Relaxed structures from a DFT study of the aqueous cleavage of the Ga-O bond of Ga(OH)2(H2O)-OZn(OH)(H2O)2 (a cluster model of an oxide of In, Ga, Zn or Sn, such as IGZO or ITO) by HF; 3 further explicit waters

They can include metastable forms and fragments. Learned potentials proposed many of the starting structures.

The reactants' complex (1 F, 1 Ga, 16 H, 10 O and 1 Zn atoms, singlet), relaxed in B3LYP-D4 in a continuum of water:
29
pbc="F F F"
O -0.554 2.84 0.863
Zn 0.266 1.052 1.115
O 1.708 0.905 2.493
O -1.254 -0.181 1.651
O 0.953 0.235 -0.542
Ga 0.495 -1.549 -0.97
O 0.212 -2.241 0.753
O -1.146 -1.602 -1.842
O 1.925 -2.264 -1.887
F -1.953 2.604 -1.137
O 0.148 1.897 -2.52
O -2.771 0.149 -0.499
O 2.189 -1.652 2.463
H -1.16 2.814 0.019
H 1.97 -0.074 2.557
H 1.454 1.187 3.387
H -1.934 -0.07 0.917
H -0.866 -1.083 1.486
H -0.078 -3.166 0.752
H -1.06 -1.475 -2.798
H 1.69 -3.094 -2.328
H 0.075 3.569 0.743
H 0.736 0.833 -1.307
H -0.125 1.4 -3.306
H -0.699 2.18 -2.079
H -2.51 1.064 -0.776
H -2.233 -0.458 -1.068
H 3.034 -1.875 2.045
H 1.486 -1.946 1.817

The products' complex (1 F, 1 Ga, 16 H, 10 O and 1 Zn atoms, singlet), relaxed in B3LYP-D4 in a continuum of water:
29
pbc="F F F"
O 0.47 1.388 3.803
Zn -0.133 1.094 2.028
O -0.9 -0.772 1.801
O -1.64 2.285 1.342
O 1.214 1.24 0.518
Ga 0.325 -1.532 -1.652
O 1.676 -1.203 -0.407
O -1.281 -1.135 -0.803
O 0.257 -3.203 -2.406
F 0.594 -0.256 -2.973
O 1.228 -2.414 1.969
O -2.144 1.444 -1.075
O 0.396 2.191 -1.912
H 0.951 2.226 3.867
H -0.191 -1.443 1.993
H -1.118 -0.928 0.835
H -2.434 2.286 1.9
H -1.931 1.982 0.42
H 2.561 -1.312 -0.787
H -1.977 -1.776 -1.017
H -1.363 1.86 -1.499
H 1.066 -3.413 -2.896
H 1.466 0.325 0.194
H 1.037 -3.354 1.835
H 1.483 -2.067 1.074
H -1.888 0.489 -1.014
H 0.911 1.712 -0.298
H 0.803 2.917 -2.408
H 0.563 1.369 -2.43

An intermediate (1 F, 1 Ga, 16 H, 10 O and 1 Zn atoms, singlet), relaxed in B3LYP-D4 in a continuum of water:
29
pbc="F F F"
O 1.68 0.153 2.265
Zn 1.403 -0.782 0.487
O 1.698 0.692 -0.873
O 2.28 -2.413 0
O -0.539 -1.278 0.58
Ga -2.085 -0.272 0.262
O -1.769 0.833 -1.195
O -2.436 0.604 1.853
O 0.159 -0.286 -2.831
F -3.412 -1.462 -0.141
O -0.233 1.948 2.469
O 0.643 -2.913 -2.057
O 0.037 2.688 -0.228
H -2.588 1.173 -1.587
H 1.181 1.509 -0.613
H 1.241 0.373 -1.703
H 3.196 -2.26 -0.272
H 1.324 -2.794 -1.33
H 0.986 0.867 2.414
H -3.189 1.21 1.775
H 2.544 0.585 2.363
H 0.254 -1.241 -2.599
H -0.699 2.14 -0.596
H -1.104 1.472 2.328
H -0.329 2.475 3.276
H -0.626 0.038 -2.328
H 1.076 -3.454 -2.733
H -0.049 2.587 0.745
H -0.643 -2.191 0.268
